Relaxed surfaces of Ru19Zn27Ir18Mo16 (Amm2)

Miller indices refer to the conventional cell with roughly a = 43.6 Å, b = 5.5 Å, c = 9.5 Å. A slab's termination, or an adsorbate's site, needn't be the most stable one. Unless it was free, the lattice is the bulk crystal's, which may come from another functional.

A (100) slab (18 Ir, 16 Mo, 19 Ru and 27 Zn atoms), relaxed in RPBE with the first 64 atoms held:
80
Lattice="5.5281 0 0 2.7641 4.806 0 0 0 56.6948" pbc="T T F"
Zn 1.342 0.78 11.709
Zn 4.186 0.78 11.709
Ru 5.528 3.207 11.709
Zn 2.764 3.256 11.709
Ru 5.528 0.002 13.933
Zn 4.151 2.41 13.9
Zn 6.905 2.41 13.9
Zn 5.528 4.803 13.903
Ru 2.764 1.608 16.047
Zn 5.528 1.568 16.116
Zn 4.109 4.032 16.127
Zn 6.947 4.032 16.127
Zn 2.764 0.03 18.285
Ru 5.528 0.027 18.346
Zn 1.413 2.393 18.294
Zn 4.115 2.393 18.294
Ru 2.764 1.538 20.442
Zn 4.104 3.995 20.529
Zn 6.952 3.995 20.529
Zn 5.528 1.599 20.58
Ru 1.416 2.452 22.747
Ru 4.112 2.452 22.747
Ir 5.528 0.067 22.766
Mo 2.764 0.154 22.787
Ru 2.764 1.678 24.933
Mo 5.528 1.683 24.883
Ir 4.138 4.073 24.92
Ir 6.918 4.073 24.92
Mo 2.764 0.073 27.103
Ir 5.528 0.066 27.142
Ru 4.147 2.451 27.104
Ru 6.909 2.451 27.104
Mo 5.528 1.686 29.313
Ir 4.134 4.119 29.329
Ir 6.922 4.119 29.329
Mo 2.764 1.714 29.42
Mo 2.764 0.067 31.563
Mo 5.528 0.069 31.649
Ir 4.152 2.461 31.584
Ir 6.904 2.461 31.584
Mo 2.764 1.706 33.845
Mo 5.528 1.706 33.845
Ir 4.147 4.127 33.845
Ir 6.909 4.127 33.845
Mo 5.528 0.069 36.04
Mo 2.764 0.067 36.127
Ir 4.152 2.461 36.106
Ir 6.904 2.461 36.106
Mo 2.764 1.714 38.27
Mo 5.528 1.686 38.377
Ir 4.134 4.119 38.361
Ir 6.922 4.119 38.361
Ir 5.528 0.066 40.548
Mo 2.764 0.073 40.587
Ru 4.147 2.451 40.586
Ru 6.909 2.451 40.586
Ru 2.764 1.678 42.756
Mo 5.528 1.683 42.807
Ir 4.138 4.073 42.769
Ir 6.918 4.073 42.769
Ir 5.528 0.067 44.924
Mo 2.764 0.154 44.902
Ru 1.416 2.452 44.942
Ru 4.112 2.452 44.942
Zn 5.528 1.621 7.186
Zn 4.16 3.996 7.187
Zn 6.896 3.996 7.187
Ru 2.764 1.6 7.534
Ru 5.528 0.002 9.419
Zn 4.156 2.41 9.541
Zn 6.9 2.41 9.541
Zn 5.528 4.795 9.54
Zn 5.528 1.594 47.105
Zn 4.103 3.987 47.149
Zn 6.953 3.987 47.149
Ru 2.764 1.522 47.306
Ru 5.528 0.019 49.21
Zn 4.157 2.415 49.473
Zn 6.899 2.415 49.473
Zn 5.528 4.772 49.486

A (100) slab with C added as an adsorbate (1 C, 18 Ir, 16 Mo, 19 Ru and 27 Zn atoms), relaxed in RPBE with the first 72 atoms held:
81
Lattice="5.5281 0 0 2.7641 4.806 0 0 0 56.6948" pbc="T T F"
Zn 5.528 1.621 5.936
Zn 4.16 3.996 5.937
Zn 6.896 3.996 5.937
Ru 2.764 1.6 6.284
Ru 5.528 0.002 8.169
Zn 4.156 2.41 8.291
Zn 6.9 2.41 8.291
Zn 5.528 4.795 8.29
Zn 1.342 0.78 10.459
Zn 4.186 0.78 10.459
Ru 5.528 3.207 10.459
Zn 2.764 3.256 10.459
Ru 5.528 0.002 12.683
Zn 4.151 2.41 12.65
Zn 6.905 2.41 12.65
Zn 5.528 4.803 12.653
Ru 2.764 1.608 14.797
Zn 5.528 1.568 14.866
Zn 4.109 4.032 14.877
Zn 6.947 4.032 14.877
Zn 2.764 0.03 17.035
Zn 1.413 2.393 17.044
Zn 4.115 2.393 17.044
Ru 5.528 0.027 17.096
Ru 2.764 1.538 19.192
Zn 5.528 1.599 19.33
Zn 4.104 3.995 19.279
Zn 6.952 3.995 19.279
Ir 5.528 0.067 21.516
Mo 2.764 0.154 21.537
Ru 1.416 2.452 21.497
Ru 4.112 2.452 21.497
Mo 5.528 1.683 23.633
Ru 2.764 1.678 23.683
Ir 4.138 4.073 23.67
Ir 6.918 4.073 23.67
Mo 2.764 0.073 25.853
Ir 5.528 0.066 25.892
Ru 4.147 2.451 25.854
Ru 6.909 2.451 25.854
Mo 5.528 1.686 28.063
Ir 4.134 4.119 28.079
Ir 6.922 4.119 28.079
Mo 2.764 1.714 28.17
Mo 2.764 0.067 30.313
Ir 4.152 2.461 30.334
Ir 6.904 2.461 30.334
Mo 5.528 0.069 30.399
Mo 2.764 1.706 32.595
Mo 5.528 1.706 32.595
Ir 4.147 4.127 32.595
Ir 6.909 4.127 32.595
Mo 5.528 0.069 34.79
Mo 2.764 0.067 34.877
Ir 4.152 2.461 34.856
Ir 6.904 2.461 34.856
Mo 2.764 1.714 37.02
Mo 5.528 1.686 37.127
Ir 4.134 4.119 37.111
Ir 6.922 4.119 37.111
Mo 2.764 0.073 39.337
Ir 5.528 0.066 39.298
Ru 4.147 2.451 39.336
Ru 6.909 2.451 39.336
Ru 2.764 1.678 41.506
Ir 4.138 4.073 41.519
Ir 6.918 4.073 41.519
Mo 5.528 1.683 41.557
Ir 5.528 0.067 43.674
Mo 2.764 0.154 43.652
Ru 1.416 2.452 43.692
Ru 4.112 2.452 43.692
Zn 5.537 1.622 45.811
Zn 4.128 3.996 45.894
Zn 6.96 4.008 45.872
Ru 2.795 1.537 46.098
Ru 0.143 0.003 48.132
Zn 1.435 2.43 48.142
Zn 3.002 0.02 48.326
Zn 4.277 2.279 48.3
C 4.007 4.136 49.307

A (100) slab with C added as an adsorbate (1 C, 18 Ir, 16 Mo, 19 Ru and 27 Zn atoms), relaxed in RPBE with the first 72 atoms held:
81
Lattice="5.5281 0 0 2.7641 4.806 0 0 0 56.6948" pbc="T T F"
Zn 5.528 1.621 5.936
Zn 4.16 3.996 5.937
Zn 6.896 3.996 5.937
Ru 2.764 1.6 6.284
Ru 5.528 0.002 8.169
Zn 4.156 2.41 8.291
Zn 6.9 2.41 8.291
Zn 5.528 4.795 8.29
Zn 1.342 0.78 10.459
Zn 4.186 0.78 10.459
Ru 5.528 3.207 10.459
Zn 2.764 3.256 10.459
Ru 5.528 0.002 12.683
Zn 4.151 2.41 12.65
Zn 6.905 2.41 12.65
Zn 5.528 4.803 12.653
Ru 2.764 1.608 14.797
Zn 5.528 1.568 14.866
Zn 4.109 4.032 14.877
Zn 6.947 4.032 14.877
Zn 2.764 0.03 17.035
Zn 1.413 2.393 17.044
Zn 4.115 2.393 17.044
Ru 5.528 0.027 17.096
Ru 2.764 1.538 19.192
Zn 5.528 1.599 19.33
Zn 4.104 3.995 19.279
Zn 6.952 3.995 19.279
Ir 5.528 0.067 21.516
Mo 2.764 0.154 21.537
Ru 1.416 2.452 21.497
Ru 4.112 2.452 21.497
Mo 5.528 1.683 23.633
Ru 2.764 1.678 23.683
Ir 4.138 4.073 23.67
Ir 6.918 4.073 23.67
Mo 2.764 0.073 25.853
Ir 5.528 0.066 25.892
Ru 4.147 2.451 25.854
Ru 6.909 2.451 25.854
Mo 5.528 1.686 28.063
Ir 4.134 4.119 28.079
Ir 6.922 4.119 28.079
Mo 2.764 1.714 28.17
Mo 2.764 0.067 30.313
Ir 4.152 2.461 30.334
Ir 6.904 2.461 30.334
Mo 5.528 0.069 30.399
Mo 2.764 1.706 32.595
Mo 5.528 1.706 32.595
Ir 4.147 4.127 32.595
Ir 6.909 4.127 32.595
Mo 5.528 0.069 34.79
Mo 2.764 0.067 34.877
Ir 4.152 2.461 34.856
Ir 6.904 2.461 34.856
Mo 2.764 1.714 37.02
Mo 5.528 1.686 37.127
Ir 4.134 4.119 37.111
Ir 6.922 4.119 37.111
Mo 2.764 0.073 39.337
Ir 5.528 0.066 39.298
Ru 4.147 2.451 39.336
Ru 6.909 2.451 39.336
Ru 2.764 1.678 41.506
Ir 4.138 4.073 41.519
Ir 6.918 4.073 41.519
Mo 5.528 1.683 41.557
Ir 5.528 0.067 43.674
Mo 2.764 0.154 43.652
Ru 1.416 2.452 43.692
Ru 4.112 2.452 43.692
Zn 5.528 1.635 45.809
Zn 4.102 3.971 45.903
Zn 6.955 3.971 45.903
Ru 2.764 1.543 46.047
Zn 5.528 4.721 48.108
Ru 2.764 4.663 48.163
Zn 1.324 2.195 48.367
Zn 4.204 2.195 48.367
C 2.764 3.461 49.426

A (100) slab with C added as an adsorbate (1 C, 18 Ir, 16 Mo, 19 Ru and 27 Zn atoms), relaxed in RPBE with the first 72 atoms held:
81
Lattice="5.5281 0 0 2.7641 4.806 0 0 0 56.6948" pbc="T T F"
Zn 5.528 1.621 5.936
Zn 4.16 3.996 5.937
Zn 6.896 3.996 5.937
Ru 2.764 1.6 6.284
Ru 5.528 0.002 8.169
Zn 4.156 2.41 8.291
Zn 6.9 2.41 8.291
Zn 5.528 4.795 8.29
Zn 1.342 0.78 10.459
Zn 4.186 0.78 10.459
Ru 5.528 3.207 10.459
Zn 2.764 3.256 10.459
Ru 5.528 0.002 12.683
Zn 4.151 2.41 12.65
Zn 6.905 2.41 12.65
Zn 5.528 4.803 12.653
Ru 2.764 1.608 14.797
Zn 5.528 1.568 14.866
Zn 4.109 4.032 14.877
Zn 6.947 4.032 14.877
Zn 2.764 0.03 17.035
Zn 1.413 2.393 17.044
Zn 4.115 2.393 17.044
Ru 5.528 0.027 17.096
Ru 2.764 1.538 19.192
Zn 5.528 1.599 19.33
Zn 4.104 3.995 19.279
Zn 6.952 3.995 19.279
Ir 5.528 0.067 21.516
Mo 2.764 0.154 21.537
Ru 1.416 2.452 21.497
Ru 4.112 2.452 21.497
Mo 5.528 1.683 23.633
Ru 2.764 1.678 23.683
Ir 4.138 4.073 23.67
Ir 6.918 4.073 23.67
Mo 2.764 0.073 25.853
Ir 5.528 0.066 25.892
Ru 4.147 2.451 25.854
Ru 6.909 2.451 25.854
Mo 5.528 1.686 28.063
Ir 4.134 4.119 28.079
Ir 6.922 4.119 28.079
Mo 2.764 1.714 28.17
Mo 2.764 0.067 30.313
Ir 4.152 2.461 30.334
Ir 6.904 2.461 30.334
Mo 5.528 0.069 30.399
Mo 2.764 1.706 32.595
Mo 5.528 1.706 32.595
Ir 4.147 4.127 32.595
Ir 6.909 4.127 32.595
Mo 5.528 0.069 34.79
Mo 2.764 0.067 34.877
Ir 4.152 2.461 34.856
Ir 6.904 2.461 34.856
Mo 2.764 1.714 37.02
Mo 5.528 1.686 37.127
Ir 4.134 4.119 37.111
Ir 6.922 4.119 37.111
Mo 2.764 0.073 39.337
Ir 5.528 0.066 39.298
Ru 4.147 2.451 39.336
Ru 6.909 2.451 39.336
Ru 2.764 1.678 41.506
Ir 4.138 4.073 41.519
Ir 6.918 4.073 41.519
Mo 5.528 1.683 41.557
Ir 5.528 0.067 43.674
Mo 2.764 0.154 43.652
Ru 1.416 2.452 43.692
Ru 4.112 2.452 43.692
Zn 5.528 1.621 45.809
Zn 4.117 3.996 45.873
Zn 6.939 3.996 45.873
Ru 2.764 1.555 46.109
Zn 4.184 2.429 48.204
Zn 6.872 2.429 48.204
Zn 5.528 4.771 48.219
Ru 5.528 0.026 48.279
C 2.764 4.73 49.964
